Relaxed structures from a DFT study of these cases:
- rutile TiO2 with 4 Al for Ti and 2 O vacancies in 8 formula units; lowest arrangement found, stress-free
- anatase TiO2 with 4 Al for Ti and 2 O vacancies in 8 formula units; lowest arrangement found, stress-free
- brookite TiO2 with 4 Al for Ti and 2 O vacancies in 8 formula units; lowest arrangement found, stress-free
- corundum Al2O3; stress-free

They can include metastable forms, forms that only their symmetry keeps from distorting, and reference structures, such as a clean host or a free molecule. Many lattices were held, and may come from another functional. Learned potentials proposed many of the starting structures, and made any amorphous part.

A crystal, started in the rutile structure (4 Al, 14 O and 4 Ti atoms), loosely relaxed in PBEsol with the lattice free:
22
Lattice="4.5089 4.5171 0.0313 4.5006 -4.5087 0.068 -4.5688 0.0195 -5.9272" pbc="T T T"
Ti -0.067 -0.105 -5.858
O -1.409 3.082 -5.89
O -1.542 -1.351 -5.793
O 1.214 1.443 -5.726
Al 2.106 -2.353 -4.548
O 0.873 -0.914 -4.403
O -0.953 0.931 -4.406
Al 1.829 2.56 -4.364
O 5.021 -0.63 -4.166
Ti -0.044 0.091 -3.048
O 1.322 1.413 -2.995
O 3.029 3.151 -3.025
O 1.63 -2.895 -2.858
Al 5.067 0.239 -2.639
O 3.701 0.798 -1.622
O 0.952 -0.917 -1.529
Ti 2.403 2.178 -1.534
O 3.6 -3.62 -1.354
O 5.483 -0.887 -1.335
Al 2.197 -2.375 -1.179
Ti 0.08 -0.13 -0.204
O 1.339 1.29 -0.027

A crystal, started in the rutile structure (4 Al, 14 O and 4 Ti atoms), loosely relaxed in PBEsol with the lattice free:
22
Lattice="4.5093 4.5322 0.0098 4.4743 -4.4971 0.067 -4.5413 0.0192 -5.9363" pbc="T T T"
O -1.543 -1.362 -5.793
Ti -0.061 -0.1 -5.808
O 1.213 1.455 -5.763
Ti 2.126 -2.372 -4.599
O 0.878 -0.887 -4.381
O -0.927 0.917 -4.389
Al 1.817 2.571 -4.41
O 4.985 -0.603 -4.202
O 3.065 3.188 -3.063
Al -0.027 0.041 -3.005
O 1.312 1.403 -3.046
O 1.575 -2.942 -2.812
Al 5.01 0.206 -2.628
Ti 2.363 2.157 -1.714
O 0.956 -0.898 -1.58
O 3.654 0.779 -1.616
O 3.604 -3.613 -1.396
O 5.444 -0.912 -1.326
Al 2.193 -2.394 -1.176
Ti 0.037 -0.179 -0.255
O 1.337 1.277 -0.027
O 3.172 3.062 -0.035

A crystal, started in the rutile structure (Al2Ti2O7), loosely relaxed in PBEsol with the lattice free:
{"group": "Amm2", "cell": {"a": 5.875, "b": 6.164, "c": 6.517}, "sites": [["Al", "4c", 0.2796, 0, 0.5298], ["O", "2a", 0, 0, 0.6594], ["O", "2b", 0.5, 0, 0.3175], ["O", "2b", 0.5, 0, 0.7167], ["O", "8f", 0.2383, 0.2018, 0.9989], ["Ti", "2a", 0, 0, 0.9376], ["Ti", "2b", 0.5, 0, 0.0247]]}

A crystal, started in the rutile structure (4 Al, 14 O and 4 Ti atoms), loosely relaxed in PBEsol with the lattice free:
22
Lattice="4.4508 4.4583 0.0567 4.5163 -4.5237 0.0395 -4.5458 0.0215 -5.9457" pbc="T T T"
O 1.279 1.314 -5.878
Ti 3.968 -0.284 -5.742
O 2.657 -1.652 -5.647
Ti 2.131 2.272 -4.546
O 0.758 3.637 -4.486
O -0.665 0.649 -4.411
O 3.571 0.869 -4.393
Al 2.727 -2.553 -4.119
O 1.404 -3.092 -3.053
O 3.151 3.144 -2.99
O 3.198 -1.366 -2.873
Al 4.5 0.038 -2.902
O 1.309 1.325 -2.934
Al -0.082 0.111 -2.739
Ti 2.22 2.337 -1.697
Ti 2.147 -2.141 -1.5
O 3.545 0.953 -1.477
O 0.777 -0.854 -1.388
O 5.373 -0.864 -1.426
O 3.556 -3.672 -1.312
Al 4.387 0.083 -0.165
O 3.169 -1.343 -0.011

A crystal, started in the rutile structure (4 Al, 14 O and 4 Ti atoms), loosely relaxed in PBEsol with the lattice free:
22
Lattice="4.5313 4.5076 -0.0432 4.4802 -4.4565 0.0766 -4.5274 0.0518 -5.9108" pbc="T T T"
O -3.091 1.398 -5.902
O -1.416 -1.225 -5.769
O 1.362 1.514 -5.839
Al 2.346 -2.072 -4.548
O -0.909 0.957 -4.479
O 0.918 -0.863 -4.442
Ti 1.946 2.694 -4.429
O 5.093 -0.423 -4.185
Ti -0.011 0.05 -3.164
O 1.394 1.454 -3.056
O 3.157 3.148 -3.052
O 2.895 -1.587 -2.867
Al 4.238 -0.481 -2.613
O 3.69 0.842 -1.551
O 0.904 -0.951 -1.542
Ti 2.342 2.212 -1.506
O 3.575 -3.569 -1.409
O 5.4 -0.915 -1.363
Al 2.336 -2.188 -1.211
Ti 0.105 -0.019 -0.269
O 3.236 3.188 -0.054
Al 4.582 0.051 0.008

A crystal, started in the rutile structure (4 Al, 14 O and 4 Ti atoms), relaxed in PBEsol with the lattice free:
22
Lattice="4.5039 4.5312 0.0053 4.4849 -4.5123 -0.0418 -4.4709 -0.0398 -5.8576" pbc="T T T"
O -3.156 1.218 -5.805
O -1.302 3.043 -5.804
Al 0.077 4.324 -5.694
Al 2.201 2.104 -4.66
O 0.955 -0.961 -4.469
O 3.626 0.852 -4.508
O 0.975 3.559 -4.317
Ti 2.444 -2.334 -4.234
O -0.816 0.753 -4.179
Al 0.537 0.161 -3.17
Ti 4.538 0.055 -3.022
O 1.636 1.528 -3.005
O 1.333 -3.105 -2.85
O 3.041 -1.364 -2.804
O 0.514 -0.643 -1.583
Al 1.83 -1.967 -1.467
O 5.421 -0.928 -1.511
O 3.616 0.881 -1.5
Ti 2.178 2.097 -1.225
O 3 -1.38 -0.12
Ti 4.488 -0.142 -0.086
O 5.746 1.409 -0.147

A crystal, started in the rutile structure (4 Al, 14 O and 4 Ti atoms), relaxed in r2SCAN+rVV10 with the lattice free:
22
Lattice="4.4868 4.5138 0.0079 4.4725 -4.4996 -0.0443 -4.4563 -0.0407 -5.8535" pbc="T T T"
O -3.151 1.217 -5.809
O -1.294 3.038 -5.792
Al 0.073 4.314 -5.693
Al 2.195 2.095 -4.654
O 3.614 0.851 -4.508
O 0.948 -0.962 -4.449
O 0.976 3.549 -4.326
Ti 2.425 -2.331 -4.236
O -0.822 0.735 -4.173
Al 0.521 0.156 -3.161
Ti 4.524 0.044 -3.024
O 1.62 1.514 -3.011
O 1.335 -3.099 -2.838
O 3.041 -1.372 -2.8
O 0.518 -0.645 -1.582
Al 1.832 -1.967 -1.465
O 5.411 -0.923 -1.509
O 3.602 0.879 -1.499
Ti 2.173 2.097 -1.234
O 2.994 -1.383 -0.124
Ti 4.471 -0.138 -0.078
O 5.731 1.404 -0.14

A crystal, started in the rutile structure (4 Al, 14 O and 4 Ti atoms), relaxed in LDA with the lattice free:
22
Lattice="4.4618 4.4906 0.003 4.4433 -4.4722 -0.0394 -4.4292 -0.0364 -5.8178" pbc="T T T"
O -3.125 1.211 -5.757
O -1.288 3.021 -5.765
Al 0.076 4.293 -5.657
Al 2.186 2.091 -4.626
O 3.59 0.85 -4.475
O 0.95 -0.957 -4.438
O 0.972 3.526 -4.291
Ti 2.408 -2.313 -4.211
O -0.807 0.741 -4.166
Al 0.527 0.157 -3.147
Ti 4.493 0.044 -2.997
O 1.617 1.515 -2.984
O 1.324 -3.081 -2.828
O 3.016 -1.348 -2.785
O 0.511 -0.638 -1.57
Al 1.818 -1.952 -1.458
O 5.373 -0.918 -1.501
O 3.582 0.877 -1.492
Ti 2.155 2.086 -1.22
O 2.974 -1.366 -0.124
Ti 4.438 -0.127 -0.079
O 5.691 1.396 -0.146

A crystal, started in the columbite structure (Al2Ti2O7), loosely relaxed in PBEsol with the lattice free:
{"group": "P-1", "cell": {"a": 4.855, "b": 6.495, "c": 7.124, "alpha": 84.86, "beta": 89.7, "gamma": 68.45}, "sites": [["Al", "2i", 0.1484, 0.7248, 0.2021], ["Al", "2i", 0.4133, 0.1647, 0.6228], ["O", "2i", 0.0177, 0.2757, 0.5513], ["O", "2i", 0.1087, 0.4388, 0.1867], ["O", "2i", 0.2047, 0.9989, 0.25], ["O", "2i", 0.264, 0.1386, 0.8776], ["O", "2i", 0.2926, 0.7205, 0.9541], ["O", "2i", 0.4141, 0.8625, 0.6153], ["O", "2i", 0.464, 0.4184, 0.6837], ["Ti", "2i", 0.1579, 0.6927, 0.683], ["Ti", "2i", 0.3966, 0.1944, 0.1095]]}

A crystal, started in the brookite structure (4 Al, 14 O and 4 Ti atoms), loosely relaxed in PBEsol with the lattice free:
22
Lattice="0.4394 -0.0234 5.0581 0.0005 5.3307 -0.0247 -9.4656 -0.0015 -0.7857" pbc="T T T"
O -7.114 1.777 -0.231
Al -1.589 4.781 0.184
Ti -3.379 1.943 0.332
O -6.878 4.357 0.324
O -4.755 3.289 0.731
O -4.292 0.621 1.227
Ti -7.418 2.484 1.497
O -9.113 2.682 1.69
Al -5.58 4.796 1.661
O -2.236 1.832 1.841
O -1.916 4.549 1.915
O -6.799 0.891 2.323
Al -1.354 3.064 2.726
Al -3.11 0.444 2.777
O -6.696 3.712 2.82
O -4.468 4.584 3.228
O -4.081 1.839 3.71
Ti -7.224 0.103 4.046
Ti -5.22 3.147 4.128
O -8.916 5.197 4.217
O -2.061 0.587 4.306
O -1.637 3.24 4.464

A crystal, started in the brookite structure (4 Al, 14 O and 4 Ti atoms), loosely relaxed in PBEsol with the lattice free:
22
Lattice="0.306 -0.007 5.08 0.012 5.4351 -0.007 -9.4524 -0.0197 -0.5477" pbc="T T T"
O -9.361 5.316 -0.514
O -7.215 2.004 0.03
O -6.682 4.687 0.162
Al -1.548 4.806 0.323
Ti -3.479 2.051 0.468
O -4.661 3.452 0.736
O -4.425 0.693 1.369
Al -5.653 4.795 1.722
Al -7.565 2.217 1.792
O -2.391 1.942 2.028
O -9.185 2.579 2.093
O -1.886 4.633 2.074
O -6.951 0.648 2.514
O -6.555 3.414 2.632
Ti -3.215 0.416 2.94
Al -1.329 3.089 2.894
O -4.501 4.566 3.257
O -4.306 1.821 3.915
Ti -5.468 3.205 4.205
Ti -7.421 0.389 4.297
O -2.227 0.577 4.542
O -1.775 3.29 4.614

A crystal, started in the brookite structure (Al2Ti2O7), loosely relaxed in PBEsol with the lattice free:
{"group": "P2_1/c", "cell": {"a": 9.507, "b": 5.438, "c": 5.055, "beta": 96.33}, "sites": [["Al", "4e", 0.1695, 0.0893, 0.5724], ["O", "2c", 0, 0, 0.5], ["O", "4e", 0.2279, 0.1286, 0.9216], ["O", "4e", 0.2779, 0.6246, 0.9174], ["O", "4e", 0.4905, 0.6483, 0.3116], ["Ti", "4e", 0.3727, 0.5905, 0.6093]]}

A crystal, started in the brookite structure (4 Al, 14 O and 4 Ti atoms), loosely relaxed in PBEsol with the lattice free:
22
Lattice="0.3119 0.0199 5.0804 -0.0115 5.437 0.0208 -9.4557 0.0195 -0.5597" pbc="T T T"
O -7.433 1.923 -0.138
O -6.931 4.655 0.026
Al -1.761 4.852 0.222
Al -3.579 2.101 0.279
O -4.859 3.438 0.653
O -4.643 0.78 1.243
Ti -5.772 4.827 1.531
Ti -7.824 2.196 1.664
O -2.619 1.985 1.868
O -2.141 4.697 1.986
O -7.264 0.626 2.472
O -0.014 2.628 2.548
O -6.815 3.409 2.588
Ti -3.392 0.524 2.842
Al -1.669 3.156 2.795
O -4.705 4.595 3.169
O -4.466 1.89 3.826
Ti -5.661 3.212 4.136
Al -7.68 0.356 4.203
O -2.441 0.668 4.462
O -2.059 3.355 4.521
O 0.175 5.285 5.05

A crystal, started in the brookite structure (Al2Ti2O7), relaxed in PBEsol with the lattice free:
{"group": "Pc", "cell": {"a": 9.518, "b": 5.323, "c": 5.063, "beta": 100.0}, "sites": [["Al", "2a", 0.1798, 0.163, 0.558], ["Al", "2a", 0.3534, 0.3575, 0.0996], ["O", "2a", 0.2286, 0.1203, 0.9098], ["O", "2a", 0.2609, 0.3887, 0.3871], ["O", "2a", 0.4719, 0.3912, 0.7959], ["O", "2a", 0.5097, 0.1252, 0.2162], ["O", "2a", 0.7458, 0.0547, 0.6881], ["O", "2a", 0.7558, 0.4248, 0.0778], ["O", "2a", 0.9935, 0.229, 0.4877], ["Ti", "2a", 0.6002, 0.1662, 0.9114], ["Ti", "2a", 0.8126, 0.2693, 0.422]]}

A crystal, started in the brookite structure (Al2Ti2O7), loosely relaxed in r2SCAN+rVV10 with the lattice free:
{"group": "Pc", "cell": {"a": 9.498, "b": 5.314, "c": 5.049, "beta": 99.85}, "sites": [["Al", "2a", 0.1803, 0.1609, 0.5577], ["Al", "2a", 0.3527, 0.3586, 0.0997], ["O", "2a", 0.2289, 0.1214, 0.9093], ["O", "2a", 0.2615, 0.3868, 0.3888], ["O", "2a", 0.4716, 0.3922, 0.7959], ["O", "2a", 0.5082, 0.1254, 0.2164], ["O", "2a", 0.7453, 0.0549, 0.6871], ["O", "2a", 0.7559, 0.4249, 0.0782], ["O", "2a", 0.995, 0.2276, 0.4877], ["Ti", "2a", 0.5992, 0.1665, 0.9107], ["Ti", "2a", 0.8139, 0.2692, 0.4222]]}

A crystal, started in the brookite structure (Al2Ti2O7), loosely relaxed in LDA with the lattice free:
{"group": "Pc", "cell": {"a": 9.453, "b": 5.275, "c": 5.02, "beta": 100.11}, "sites": [["Al", "2a", 0.1798, 0.1641, 0.5581], ["Al", "2a", 0.3536, 0.3568, 0.0993], ["O", "2a", 0.2296, 0.1192, 0.91], ["O", "2a", 0.2605, 0.3898, 0.3856], ["O", "2a", 0.4714, 0.3911, 0.7945], ["O", "2a", 0.5104, 0.1262, 0.2177], ["O", "2a", 0.7463, 0.0538, 0.6899], ["O", "2a", 0.7547, 0.4254, 0.0768], ["O", "2a", 0.9934, 0.2288, 0.4882], ["Ti", "2a", 0.6006, 0.1668, 0.9119], ["Ti", "2a", 0.812, 0.2683, 0.4217]]}
